Relaxed structures from a DFT study of Zn on Hf's site in HfZrO4 (P21)

They can include metastable forms and reference structures, such as a clean host or a free molecule. Learned potentials proposed many of the starting structures, and made any amorphous part.

A periodic cell (Hf31O128ZnZr32, charge -1, atomic moments summing to 0.9 μB), relaxed in r2SCAN:
192
Lattice="10.1016 -10.1551 -0.0009 -10.1016 -10.1551 0.0009 -10.097 0 -10.5312" pbc="T T T"
Hf -13.961 -15.249 -10.366
Hf -8.932 -15.199 -10.36
Hf -3.878 -10.154 -10.358
Hf -13.978 -10.147 -10.367
Hf -8.925 -10.139 -10.364
Hf -13.969 -5.067 -10.367
Hf -8.922 -5.063 -10.352
Zn -18.893 -10.344 -10.314
O -7.896 -16.99 -9.821
O -2.847 -11.951 -9.838
O -12.942 -11.94 -9.828
O -7.899 -11.942 -9.836
O -12.948 -6.869 -9.834
O -7.906 -6.888 -9.846
O -2.842 -6.881 -9.831
O -7.865 -1.995 -9.797
O -5.243 -13.957 -9.34
O -10.297 -13.927 -9.327
O -15.336 -8.878 -9.331
O -10.296 -8.867 -9.342
O -5.257 -8.88 -9.338
O -10.304 -3.798 -9.326
O -5.229 -3.818 -9.331
O -0.295 -8.809 -9.232
O -5.228 -16.495 -9.123
O -10.269 -16.448 -9.134
O -15.318 -11.425 -9.13
O -10.278 -11.401 -9.133
O -5.238 -11.424 -9.125
O -0.178 -11.424 -9.131
O -10.285 -6.337 -9.133
O -5.229 -6.348 -9.125
O -7.926 -19.604 -8.619
O -12.987 -14.523 -8.608
O -7.94 -14.494 -8.606
O -2.899 -14.529 -8.605
O -2.93 -9.472 -8.589
O -12.991 -9.439 -8.614
O -7.944 -9.445 -8.61
O -7.966 -4.437 -8.574
Zr -8.956 -17.763 -8.1
Zr -13.958 -12.691 -8.063
Zr -8.917 -12.665 -8.064
Zr -3.857 -12.679 -8.068
Zr -13.965 -7.596 -8.066
Zr -8.912 -7.593 -8.07
Zr -3.856 -7.612 -8.071
Zr -8.901 -2.527 -8.075
Zr -1.156 -10.115 -7.766
Zr -11.278 -15.21 -7.727
Zr -6.242 -15.224 -7.738
Zr -16.296 -10.158 -7.741
Zr -11.284 -10.134 -7.739
Zr -6.229 -10.136 -7.733
Zr -11.278 -5.052 -7.737
Zr -6.229 -5.074 -7.73
O -7.216 -17.064 -7.195
O -12.252 -11.982 -7.19
O -7.208 -11.973 -7.185
O -2.148 -11.99 -7.201
O -12.254 -6.899 -7.196
O -7.197 -6.918 -7.192
O -2.157 -6.894 -7.186
O -7.195 -1.821 -7.178
O -4.875 -13.954 -6.677
O -9.917 -13.944 -6.662
O -14.967 -8.876 -6.672
O -9.921 -8.871 -6.692
O -4.872 -8.874 -6.667
O -9.918 -3.798 -6.662
O -4.864 -3.799 -6.666
O 0.207 -8.872 -6.644
O -9.91 -16.483 -6.466
O -4.855 -16.49 -6.466
O -14.942 -11.414 -6.463
O -9.903 -11.406 -6.47
O -4.853 -11.412 -6.462
O 0.197 -11.406 -6.473
O -9.903 -6.333 -6.468
O -4.853 -6.337 -6.458
O -7.253 -14.484 -5.963
O -2.202 -14.482 -5.97
O -12.304 -9.404 -5.976
O -7.251 -9.406 -5.964
O -2.198 -9.397 -5.971
O 2.836 -9.407 -6.012
O -7.245 -4.329 -5.958
O -2.199 -4.323 -5.96
Hf -6.228 -17.751 -5.45
Hf -11.269 -12.675 -5.43
Hf -6.225 -12.683 -5.434
Hf -1.172 -12.68 -5.449
Hf -11.272 -7.602 -5.441
Hf -6.225 -7.608 -5.428
Hf -1.175 -7.602 -5.437
Hf -6.22 -2.531 -5.434
Hf -8.929 -15.215 -5.089
Hf -3.876 -15.219 -5.099
Hf -13.973 -10.139 -5.089
Hf -8.927 -10.142 -5.103
Hf -3.876 -10.138 -5.101
Hf 1.154 -10.141 -5.101
Hf -8.928 -5.065 -5.095
Hf -3.875 -5.069 -5.092
O -2.85 -17.02 -4.575
O -7.898 -11.941 -4.56
O -2.848 -11.939 -4.571
O 2.205 -11.938 -4.568
O -7.899 -6.861 -4.574
O -2.852 -6.87 -4.561
O 2.2 -6.863 -4.571
O -2.847 -1.789 -4.564
O -5.246 -13.948 -4.072
O -0.194 -13.942 -4.067
O -10.284 -8.871 -4.113
O -5.249 -8.874 -4.062
O -0.205 -8.867 -4.059
O 4.841 -8.877 -4.085
O -5.243 -3.798 -4.063
O -0.197 -3.784 -4.055
O -5.228 -16.493 -3.868
O -0.189 -16.483 -3.864
O -10.286 -11.403 -3.873
O -5.234 -11.409 -3.858
O -0.181 -11.404 -3.869
O 4.876 -11.416 -3.862
O -5.23 -6.335 -3.855
O -0.184 -6.326 -3.861
O -2.89 -14.51 -3.352
O 2.158 -9.436 -3.364
O -2.895 -19.585 -3.35
O -7.951 -14.517 -3.335
O 2.156 -14.516 -3.34
O -7.952 -9.45 -3.33
O -2.9 -9.438 -3.341
O -2.893 -4.362 -3.341
Zr -3.859 -17.755 -2.795
Zr -3.868 -12.676 -2.801
Zr 1.183 -12.672 -2.804
Zr -8.927 -12.645 -2.778
Zr -8.94 -7.599 -2.788
Zr -3.878 -7.602 -2.79
Zr 1.181 -7.593 -2.804
Zr -3.856 -2.521 -2.79
Zr -6.239 -15.223 -2.476
Zr -1.187 -15.212 -2.459
Zr -11.267 -10.123 -2.459
Zr -1.187 -10.13 -2.47
Zr 3.866 -10.139 -2.478
Zr -6.238 -5.068 -2.462
Zr -1.182 -5.043 -2.452
Zr -6.258 -10.161 -2.447
O -2.187 -17.014 -1.915
O -7.185 -12.01 -1.924
O -2.155 -11.971 -1.929
O 2.891 -11.978 -1.926
O -7.212 -6.913 -1.918
O -2.161 -6.894 -1.924
O 2.895 -6.917 -1.937
O -2.145 -1.829 -1.916
O -10.053 -8.769 -1.515
O -4.857 -13.97 -1.417
O 0.178 -13.931 -1.403
O -4.897 -8.885 -1.402
O 0.178 -8.866 -1.409
O 5.22 -8.88 -1.417
O -4.87 -3.801 -1.407
O 0.194 -3.779 -1.388
O -4.864 -16.499 -1.199
O 0.199 -16.455 -1.193
O -9.886 -11.37 -1.216
O -4.841 -11.42 -1.2
O 0.195 -11.398 -1.205
O 5.243 -11.417 -1.201
O -4.863 -6.343 -1.19
O 0.197 -6.324 -1.201
O -2.203 -14.465 -0.696
O 2.848 -14.479 -0.703
O -7.275 -9.411 -0.659
O -2.211 -9.398 -0.706
O 2.843 -9.412 -0.712
O 7.87 -9.407 -0.698
O 2.871 -4.382 -0.696
O -2.196 -4.323 -0.697
Hf -1.143 -17.798 -0.169
Hf -6.209 -12.724 -0.174
Hf -1.173 -12.672 -0.174
Hf 3.877 -12.686 -0.17
Hf -6.255 -7.617 -0.153
Hf -1.173 -7.597 -0.175
Hf 3.875 -7.611 -0.176
Hf -1.132 -2.479 -0.165

A periodic cell (Hf31O128ZnZr32, charge +1, atomic moments summing to 0.9 μB), relaxed in r2SCAN:
192
Lattice="10.1016 -10.1551 -0.0009 -10.1016 -10.1551 0.0009 -10.097 0 -10.5312" pbc="T T T"
Hf -13.935 -15.29 -10.382
Hf -8.928 -15.21 -10.375
Hf -3.864 -10.166 -10.37
Hf -13.96 -10.146 -10.362
Hf -8.917 -10.148 -10.373
Hf -13.96 -5.069 -10.371
Hf -8.91 -5.077 -10.368
O -7.915 -17.053 -9.787
O -7.887 -11.952 -9.835
O -2.854 -11.962 -9.836
O -12.91 -11.94 -9.845
O -12.956 -6.895 -9.84
O -7.883 -6.867 -9.842
O -2.84 -6.902 -9.839
O -7.762 -1.887 -9.713
O -10.295 -8.883 -9.355
O -5.195 -3.854 -9.364
O -10.151 -18.992 -9.295
O -5.246 -13.966 -9.339
O -10.286 -13.929 -9.33
O -17.817 -10.683 -9.296
O -15.448 -8.923 -9.297
O -5.229 -8.896 -9.345
O -10.279 -3.828 -9.332
O -15.265 -11.489 -9.162
O -5.229 -16.505 -9.133
O -10.322 -16.435 -9.135
O -0.225 -11.504 -9.091
O -10.261 -11.406 -9.135
O -5.227 -11.427 -9.127
O -10.278 -6.354 -9.139
O -5.214 -6.369 -9.124
O -12.974 -14.543 -8.625
O -7.959 -14.536 -8.602
O -2.894 -14.538 -8.613
O -13.025 -9.449 -8.615
O -7.927 -9.44 -8.628
O -2.852 -9.437 -8.623
O -7.933 -4.359 -8.618
Zr -13.91 -12.737 -8.084
Zr -8.91 -12.671 -8.068
Zr -3.855 -12.686 -8.065
Zr -13.974 -7.606 -8.067
Zr -8.91 -7.607 -8.075
Zr -3.848 -7.619 -8.065
Zr -9.036 -17.614 -8.033
Zr -8.984 -2.552 -8.006
Zr -1.14 -10.157 -7.787
Zr -11.28 -10.141 -7.752
Zr -6.23 -5.079 -7.752
Zr -11.287 -15.171 -7.709
Zr -6.239 -15.219 -7.744
Zr -16.2 -10.278 -7.691
Zr -6.225 -10.148 -7.742
Zr -11.292 -5.085 -7.748
O -7.23 -17.075 -7.217
O -12.233 -11.999 -7.203
O -7.207 -11.978 -7.181
O -2.164 -11.983 -7.176
O -12.273 -6.912 -7.201
O -7.203 -6.906 -7.195
O -2.144 -6.883 -7.192
O -7.191 -1.876 -7.173
O -4.869 -13.967 -6.678
O -14.94 -8.898 -6.652
O -9.92 -8.88 -6.71
O -4.862 -8.886 -6.678
O 0.212 -8.868 -6.702
O -9.933 -3.814 -6.663
O -4.868 -3.811 -6.685
O -9.909 -13.935 -6.647
O -9.912 -16.462 -6.473
O -4.88 -16.507 -6.475
O -14.936 -11.428 -6.492
O -9.896 -11.402 -6.473
O -4.852 -11.42 -6.465
O 0.2 -11.42 -6.463
O -9.909 -6.344 -6.47
O -4.849 -6.347 -6.464
O 2.788 -9.418 -6.192
O -7.25 -14.487 -5.97
O -2.205 -14.492 -5.977
O -12.291 -9.423 -5.981
O -7.246 -9.402 -5.968
O -2.188 -9.401 -5.978
O -7.255 -4.349 -5.967
O -2.209 -4.309 -5.966
Hf -6.237 -17.776 -5.476
Hf -11.256 -12.669 -5.425
Hf -6.218 -12.689 -5.437
Hf -1.184 -12.694 -5.439
Hf -11.271 -7.618 -5.449
Hf -6.219 -7.609 -5.44
Hf -1.195 -7.617 -5.439
Hf -6.233 -2.572 -5.429
Hf -8.921 -15.198 -5.072
Hf -3.878 -15.236 -5.11
Hf -13.96 -10.138 -5.083
Hf -8.915 -10.15 -5.111
Hf -3.869 -10.139 -5.115
Hf 1.171 -10.145 -5.11
Hf -8.929 -5.085 -5.091
Hf -3.878 -5.081 -5.096
O -2.852 -17.037 -4.58
O -2.841 -11.938 -4.572
O 2.215 -11.933 -4.575
O -7.893 -6.867 -4.571
O -2.852 -6.879 -4.567
O 2.205 -6.863 -4.591
O -2.832 -1.773 -4.564
O -7.878 -11.939 -4.534
O -5.237 -13.958 -4.078
O -0.189 -13.951 -4.068
O -10.271 -8.881 -4.132
O -5.239 -8.879 -4.07
O -0.19 -8.874 -4.088
O 4.827 -8.888 -4.096
O -5.243 -3.818 -4.068
O -0.192 -3.779 -4.045
O -5.237 -16.499 -3.878
O -0.19 -16.496 -3.864
O -10.27 -11.413 -3.878
O -5.223 -11.417 -3.868
O -0.169 -11.407 -3.88
O 4.883 -11.428 -3.881
O -5.228 -6.349 -3.856
O -0.179 -6.328 -3.873
O -2.903 -19.576 -3.358
O -2.882 -14.523 -3.367
O 2.192 -9.42 -3.423
O -7.941 -14.509 -3.338
O 2.165 -14.522 -3.347
O -7.933 -9.443 -3.316
O -2.892 -9.445 -3.348
O -2.889 -4.37 -3.35
Zr -3.873 -17.747 -2.808
Zr -3.828 -12.681 -2.838
Zr 1.189 -12.679 -2.81
Zr -8.916 -12.643 -2.759
Zr -8.927 -7.594 -2.814
Zr -3.866 -7.61 -2.791
Zr 1.18 -7.596 -2.82
Zr -3.86 -2.534 -2.799
Zr -6.243 -15.236 -2.49
Zr -1.181 -15.216 -2.461
Zr -11.301 -10.162 -2.502
Zr -6.221 -10.156 -2.481
Zr 3.876 -10.15 -2.488
Zr -1.177 -10.141 -2.483
Zr -6.227 -5.068 -2.47
Zr -1.178 -5.048 -2.456
O -2.121 -11.996 -1.951
O -2.193 -17.019 -1.903
O -7.181 -11.957 -1.859
O 2.898 -11.988 -1.933
O -7.216 -6.912 -1.901
O -2.155 -6.904 -1.931
O 2.884 -6.896 -1.933
O -2.167 -1.833 -1.92
O -10.06 -8.791 -1.55
O -4.839 -13.975 -1.435
O 0.2 -13.952 -1.404
O -4.89 -8.884 -1.378
O 0.185 -8.875 -1.43
O 5.232 -8.884 -1.427
O -4.868 -3.803 -1.409
O 0.198 -3.791 -1.39
O -4.875 -16.502 -1.206
O 0.197 -16.483 -1.19
O -9.914 -11.403 -1.233
O -4.785 -11.422 -1.235
O 0.214 -11.409 -1.215
O 5.245 -11.417 -1.209
O -4.851 -6.335 -1.204
O 0.2 -6.335 -1.211
O -2.192 -14.474 -0.704
O 2.858 -14.501 -0.696
O -2.202 -9.415 -0.712
O 2.844 -9.409 -0.736
O 7.904 -9.422 -0.693
O -7.321 -9.324 -0.713
O -2.19 -4.337 -0.699
O 2.859 -4.293 -0.707
Hf -1.16 -17.794 -0.183
Hf -6.056 -12.75 -0.243
Hf -1.149 -12.678 -0.185
Hf 3.885 -12.691 -0.174
Hf -6.224 -7.571 -0.15
Hf -1.168 -7.608 -0.185
Hf 3.88 -7.63 -0.177
Hf -1.136 -2.499 -0.156
Zn -9.117 -9.969 -0.119

A periodic cell (Hf15O64ZnZr16, charge +1, net moment 1 μB), relaxed in HSE06:
96
Lattice="-0.0046 0 10.5321 10.0993 0 5.2652 -0.0023 10.1551 5.266" pbc="T T T"
Zr 1.039 2.717 2.514
O 2.83 3.275 3.339
O 0.194 1.307 3.813
O 5.253 1.262 3.877
O 0.198 6.396 3.898
O 0.157 3.864 4.065
O 2.79 0.759 4.356
O 7.927 0.73 4.578
O 2.856 5.866 4.569
Hf 3.853 2.526 5.078
Hf 1.179 0.023 5.437
Hf 6.252 0.015 5.453
Hf 1.187 5.107 5.466
O 7.226 3.247 5.979
O 2.189 3.298 5.963
O 2.326 8.303 6.12
O 4.849 1.257 6.46
O 10.027 1.346 6.519
O 4.89 6.311 6.461
O 2.402 9.657 6.493
O 4.862 3.789 6.701
O 7.236 0.74 7.191
O 2.208 0.763 7.176
O 2.17 5.813 7.208
O 7.227 5.8 7.18
Zr 1.155 2.578 7.719
Zr 6.274 7.584 7.737
Zr 6.227 2.543 7.75
Zr 1.117 7.635 7.804
Zr 8.953 0.012 8.024
Zr 3.865 5.079 8.062
Zr 8.9 5.165 8.11
Zr 3.981 10.03 8.111
O 2.851 3.249 8.647
O 7.907 3.303 8.616
O 7.926 8.34 8.616
O 2.882 8.302 8.664
O 0.041 1.377 8.974
O 5.174 1.276 9.142
O 5.221 6.351 9.116
O 0.178 6.37 9.158
O 5.231 3.829 9.338
O 0.195 8.925 9.34
O 5.238 8.89 9.319
O 0.171 3.846 9.354
O 2.732 0.835 9.825
O 7.896 0.76 9.814
O 7.903 5.855 9.837
O 2.86 5.79 9.855
Zn 0.93 0.181 10.446
Hf 8.886 2.549 10.361
Hf 3.872 2.615 10.398
Hf 3.861 7.585 10.392
Hf 8.972 7.682 10.395
Hf 6.227 0.027 10.703
Hf 1.157 5.11 10.728
Hf 6.236 5.092 10.704
O 7.236 8.364 11.242
O 2.164 3.269 11.309
O 7.213 3.269 11.251
O 2.22 8.4 11.284
O 9.923 1.29 11.676
O 4.868 6.34 11.748
O 4.731 1.245 11.772
O 9.926 6.359 11.765
O 4.879 8.883 11.949
O 4.857 3.812 11.959
O 9.896 3.826 11.953
O 9.868 8.835 11.996
O 7.174 0.756 12.454
O 2.16 5.827 12.48
O 7.23 5.8 12.458
Zr 6.215 2.559 13.023
Zr 6.279 7.623 12.987
Zr 1.174 7.683 13.044
Zr 8.889 0.006 13.297
Zr 3.835 5.087 13.332
Zr 3.886 10.136 13.294
Zr 8.907 5.094 13.356
O 7.871 3.311 13.909
O 7.938 8.345 13.889
O 2.896 8.381 13.935
O 5.247 6.341 14.372
O 5.18 3.807 14.604
O 0.167 8.931 14.559
O 5.285 8.902 14.57
O 7.905 5.838 15.111
Hf 8.927 2.529 15.633
Hf 4.011 7.58 15.579
Hf 8.916 7.646 15.646
Hf 6.243 5.03 15.965
O 7.269 8.402 16.524
O 9.913 6.409 17.045
O 9.859 3.898 17.223
O 4.93 8.833 17.199
O 9.933 8.927 17.202

A periodic cell (Hf15O64ZnZr16), relaxed in HSE06:
96
Lattice="-0.0046 0 10.5321 10.0993 0 5.2652 -0.0023 10.1551 5.266" pbc="T T T"
O 2.403 0.915 1.734
Zr 1.113 2.619 2.433
O 2.843 3.289 3.353
O 0.208 1.285 3.822
O 5.271 1.252 3.836
O 0.19 6.352 3.851
O 0.171 3.823 4.04
O 2.843 0.758 4.455
O 2.861 5.799 4.547
O 7.929 0.723 4.563
Hf 3.861 2.538 5.065
Hf 1.187 0.015 5.412
Hf 1.181 5.076 5.439
O 7.228 3.235 5.979
O 2.199 3.26 5.974
O 2.185 8.159 6.002
O 4.863 1.229 6.408
O 9.888 1.316 6.534
O 4.857 6.312 6.451
O 4.863 3.767 6.694
O 7.171 0.685 7.209
O 2.148 5.703 7.224
O 7.22 5.789 7.167
O 2.199 0.729 7.267
Zr 6.219 2.507 7.733
Zr 1.169 2.563 7.742
Zr 1.196 7.625 7.687
Zr 6.251 7.586 7.708
Zr 8.951 0.023 8.026
Zr 3.859 5.035 8.062
Zr 8.905 5.109 8.067
Zr 3.99 10.12 8.083
O 7.905 3.272 8.592
O 7.904 8.326 8.593
O 2.878 8.383 8.612
O 2.858 3.203 8.697
O 0.089 1.346 9.012
O 4.96 1.238 9.116
O 5.221 6.33 9.088
O 0.17 6.378 9.122
O 0.195 3.846 9.337
O 5.246 3.79 9.343
O 0.193 8.926 9.312
O 5.251 8.873 9.307
O 7.855 0.79 9.775
O 2.85 5.838 9.807
O 7.905 5.823 9.807
Hf 8.92 2.544 10.346
Hf 3.867 7.588 10.336
Hf 8.941 7.624 10.351
Hf 3.88 2.621 10.474
Hf 1.158 5.141 10.703
Hf 6.241 5.083 10.689
Hf 6.273 10.137 10.679
O 2.561 0.847 10.819
O 7.254 3.289 11.238
O 7.242 8.33 11.225
O 2.219 3.45 11.316
O 2.249 8.427 11.267
O 4.945 1.282 11.728
O 9.944 1.276 11.675
O 4.873 6.334 11.709
O 9.909 6.331 11.731
O 9.907 3.807 11.938
O 4.901 8.844 11.907
O 4.881 3.807 11.953
O 9.869 8.852 11.95
O 7.254 0.731 12.432
O 7.233 5.786 12.446
O 2.184 5.902 12.45
Zr 6.27 2.542 12.993
Zr 6.269 7.582 13.004
Zr 1.161 7.673 13.012
Zr 3.921 10.055 13.176
Zr 8.938 0.009 13.302
Zr 3.831 5.08 13.318
Zr 8.934 5.087 13.337
O 7.918 3.29 13.892
O 7.93 8.345 13.871
O 2.852 8.428 13.923
O 5.212 6.328 14.352
O 0.137 8.876 14.521
O 5.221 3.792 14.587
O 5.253 8.88 14.551
O 7.89 5.835 15.083
Hf 8.956 2.513 15.624
Hf 3.856 7.599 15.623
Hf 8.927 7.638 15.604
Zn 0.911 9.97 15.911
Hf 6.226 10.138 15.941
Hf 6.227 5.043 15.95
O 7.245 8.369 16.493
O 9.898 6.393 17.017
O 9.903 3.864 17.196
O 4.876 8.872 17.193
O 9.929 8.911 17.169

A periodic cell (Hf15O64ZnZr16, charge -1, net moment 1 μB), relaxed in HSE06:
96
Lattice="-0.0046 0 10.5321 10.0993 0 5.2652 -0.0023 10.1551 5.266" pbc="T T T"
O 2.232 0.726 1.872
Zr 1.116 2.602 2.423
O 2.857 3.253 3.325
O 0.222 1.286 3.828
O 5.255 1.27 3.858
O 0.194 6.371 3.87
O 0.177 3.832 4.044
O 2.848 0.732 4.474
O 7.888 0.73 4.562
O 2.879 5.762 4.564
Hf 3.856 2.542 5.078
Hf 1.174 0.011 5.416
Hf 6.234 0.003 5.464
Hf 1.181 5.082 5.451
O 2.177 3.257 5.951
O 7.235 3.256 5.969
O 2.211 8.152 5.995
O 4.837 1.27 6.461
O 9.841 1.349 6.549
O 4.872 6.326 6.467
O 4.867 3.8 6.684
O 2.175 0.715 7.193
O 7.187 0.71 7.211
O 2.148 5.722 7.229
O 7.222 5.794 7.183
Zr 1.165 2.549 7.743
Zr 6.229 2.539 7.73
Zr 1.19 7.628 7.707
Zr 6.255 7.6 7.733
Zr 8.958 0.034 8.006
Zr 3.869 5.064 8.07
Zr 8.914 5.12 8.081
Zr 3.977 10.129 8.083
O 2.877 3.243 8.613
O 7.918 3.283 8.6
O 7.923 8.329 8.61
O 2.887 8.355 8.613
O 0.029 1.384 8.979
O 5.202 1.271 9.121
O 5.229 6.35 9.111
O 0.178 6.377 9.13
O 5.223 3.808 9.338
O 0.187 3.852 9.333
O 0.191 8.92 9.299
O 5.247 8.891 9.333
O 7.915 0.754 9.801
O 2.859 5.823 9.831
O 7.907 5.828 9.821
O 2.817 0.753 9.92
Hf 8.921 2.546 10.348
Hf 3.836 2.525 10.38
Hf 3.864 7.614 10.367
Hf 8.96 7.667 10.369
Hf 6.245 0.005 10.69
Hf 1.155 5.124 10.708
Hf 6.23 5.08 10.697
O 7.243 3.277 11.232
O 2.188 8.364 11.239
O 7.237 8.355 11.241
O 2.183 3.326 11.256
O 4.87 1.262 11.749
O 9.929 1.281 11.676
O 4.862 6.349 11.726
O 9.905 6.349 11.742
O 9.906 3.812 11.945
O 9.907 8.87 11.944
O 4.871 3.803 11.952
O 4.853 8.891 11.964
O 7.222 0.742 12.441
O 2.162 5.828 12.464
O 7.217 5.8 12.452
Zr 6.247 2.556 13
Zr 6.238 7.624 13.002
Zr 1.158 7.671 13.015
Zr 8.927 0.019 13.323
Zr 3.843 5.072 13.319
Zr 8.918 5.098 13.336
Zr 3.842 10.149 13.367
O 7.891 3.317 13.883
O 2.887 8.323 13.876
O 7.921 8.345 13.867
O 5.23 6.333 14.363
O 0.175 8.919 14.54
O 5.211 3.803 14.593
O 5.241 8.89 14.599
O 7.903 5.836 15.094
Hf 8.95 2.502 15.623
Hf 3.879 7.58 15.623
Hf 8.923 7.649 15.604
Zn 1.265 9.93 15.942
Hf 6.232 5.05 15.954
O 7.247 8.363 16.507
O 9.897 6.401 17.021
O 9.908 3.881 17.201
O 4.89 8.869 17.217
O 9.913 8.919 17.177

A periodic cell (Hf15O64ZnZr16, charge -2), relaxed in HSE06:
96
Lattice="-0.0046 0 10.5321 10.0993 0 5.2652 -0.0023 10.1551 5.266" pbc="T T T"
O 2.199 0.752 1.926
Zr 1.171 2.503 2.409
Zr 3.837 0.016 2.772
O 2.87 3.25 3.331
O 5.212 1.276 3.836
O 0.2 1.281 3.859
O 0.191 6.371 3.869
O 0.178 3.826 4.056
O 2.869 0.727 4.57
O 7.866 0.743 4.556
O 2.881 5.766 4.57
Hf 3.855 2.538 5.087
Hf 1.171 0.015 5.422
Hf 6.209 0.001 5.439
Hf 1.18 5.077 5.444
O 2.175 3.262 5.956
O 7.237 3.265 5.97
O 2.212 8.169 5.999
O 4.842 1.278 6.472
O 4.868 6.34 6.476
O 9.808 1.331 6.554
O 4.87 3.809 6.69
O 2.149 0.714 7.185
O 7.18 0.694 7.201
O 2.144 5.732 7.227
O 7.22 5.797 7.197
Zr 1.161 2.541 7.744
Zr 6.236 2.534 7.729
Zr 1.175 7.635 7.706
Zr 6.233 7.628 7.741
Zr 8.952 0.027 8.009
Zr 3.833 0.016 8.098
Zr 3.86 5.071 8.075
Zr 8.923 5.102 8.079
O 2.873 3.258 8.597
O 7.919 3.274 8.601
O 7.925 8.332 8.614
O 2.867 8.35 8.621
O 0.037 1.386 9.001
O 5.245 1.274 9.113
O 0.169 6.375 9.13
O 5.226 6.351 9.117
O 5.22 3.808 9.339
O 0.189 3.852 9.336
O 0.18 8.911 9.312
O 5.237 8.886 9.322
O 7.912 0.745 9.806
O 2.874 0.754 9.786
O 2.857 5.829 9.831
O 7.914 5.821 9.83
Hf 3.829 2.499 10.354
Hf 8.927 2.542 10.35
Hf 3.863 7.63 10.367
Hf 8.969 7.676 10.374
Hf 6.236 0.011 10.689
Hf 1.162 5.115 10.716
Hf 6.232 5.076 10.701
O 2.2 3.329 11.237
O 7.244 3.275 11.232
O 2.175 8.355 11.244
O 7.23 8.351 11.232
O 4.878 1.276 11.724
O 9.912 1.278 11.693
O 4.858 6.347 11.728
O 9.902 6.334 11.74
O 4.853 8.885 11.942
O 4.885 3.811 11.967
O 9.906 3.809 11.951
O 9.879 8.845 11.967
O 7.226 0.731 12.446
O 2.162 5.825 12.473
O 7.217 5.802 12.458
Zr 6.237 2.543 13.005
Zr 6.229 7.631 12.992
Zr 1.16 7.674 13.025
Zr 8.933 0.02 13.342
Zr 3.846 5.069 13.322
Zr 8.913 5.091 13.34
O 7.891 3.31 13.884
O 2.893 8.316 13.871
O 7.908 8.333 13.88
O 5.23 6.339 14.371
O 5.221 3.808 14.603
O 0.193 8.929 14.563
O 5.242 8.891 14.588
O 7.904 5.829 15.104
Hf 8.953 2.507 15.634
Hf 3.876 7.595 15.624
Hf 8.917 7.644 15.616
Hf 6.232 5.061 15.969
Zn 1.352 9.991 15.962
O 7.233 8.358 16.513
O 9.897 6.388 17.025
O 9.926 3.856 17.205
O 4.864 8.89 17.209
O 9.902 8.912 17.189

A periodic cell (Hf15O64ZnZr16, charge -1, net moment 1 μB), relaxed in HSE06:
96
Lattice="-0.0046 0 10.5321 10.0993 0 5.2652 -0.0023 10.1551 5.266" pbc="T T T"
O 2.203 0.74 1.914
Zr 1.175 2.504 2.411
Zr 3.84 0.002 2.778
O 2.871 3.251 3.33
O 5.209 1.273 3.811
O 0.193 1.282 3.856
O 0.198 6.37 3.866
O 0.178 3.826 4.053
O 2.86 0.73 4.583
O 7.876 0.752 4.55
O 2.881 5.768 4.567
Hf 3.86 2.542 5.076
Hf 1.168 0.009 5.428
Hf 1.175 5.077 5.438
O 2.18 3.258 5.962
O 7.24 3.26 5.97
O 2.209 8.177 6
O 4.856 1.257 6.439
O 9.816 1.316 6.544
O 4.866 6.33 6.472
O 4.87 3.793 6.688
O 7.174 0.687 7.202
O 2.145 5.721 7.227
O 7.228 5.8 7.188
O 2.175 0.718 7.282
Zr 6.241 2.523 7.721
Zr 1.154 2.571 7.741
Zr 1.177 7.624 7.713
Zr 6.236 7.624 7.737
Zr 8.943 0.028 8.025
Zr 3.868 5.072 8.057
Zr 8.93 5.099 8.069
O 2.883 3.224 8.626
O 7.918 3.273 8.595
O 2.862 8.342 8.625
O 7.915 8.347 8.616
O 0.051 1.388 9.005
O 5.16 1.278 9.1
O 0.176 6.379 9.138
O 5.227 6.351 9.106
O 5.245 3.828 9.331
O 0.196 3.857 9.327
O 0.182 8.918 9.327
O 5.23 8.88 9.327
O 2.738 0.761 9.828
O 7.89 0.764 9.8
O 2.866 5.811 9.828
O 7.921 5.828 9.819
Hf 8.928 2.548 10.346
Hf 3.896 2.617 10.385
Hf 3.864 7.61 10.356
Hf 8.964 7.664 10.366
Hf 6.232 0.006 10.691
Hf 1.165 5.116 10.721
Hf 6.253 5.098 10.696
Hf 6.228 10.145 10.679
O 2.212 3.336 11.245
O 7.238 3.281 11.227
O 7.236 8.346 11.231
O 2.198 8.377 11.257
O 4.836 1.263 11.679
O 9.933 1.284 11.696
O 4.869 6.346 11.726
O 9.905 6.337 11.742
O 4.881 3.812 11.949
O 9.898 3.817 11.942
O 4.873 8.872 11.938
O 9.873 8.841 11.977
O 7.219 0.742 12.439
O 2.173 5.838 12.466
O 7.227 5.801 12.455
Zr 6.25 2.547 13.003
Zr 6.252 7.612 12.998
Zr 1.168 7.677 13.032
Zr 8.935 0.023 13.339
Zr 3.847 5.077 13.327
Zr 8.925 5.098 13.344
Zr 3.902 10.12 13.271
O 7.896 3.31 13.881
O 2.901 8.326 13.875
O 7.915 8.335 13.885
O 5.233 6.342 14.371
O 5.228 3.809 14.594
O 0.178 8.929 14.567
O 5.235 8.902 14.586
O 7.905 5.832 15.098
Hf 8.96 2.514 15.632
Hf 3.874 7.59 15.625
Hf 8.921 7.641 15.627
Hf 6.237 5.057 15.967
Zn 1.192 9.957 16.056
O 7.235 8.368 16.509
O 9.904 6.387 17.028
O 9.932 3.848 17.199
O 4.864 8.885 17.212
O 9.911 8.914 17.198
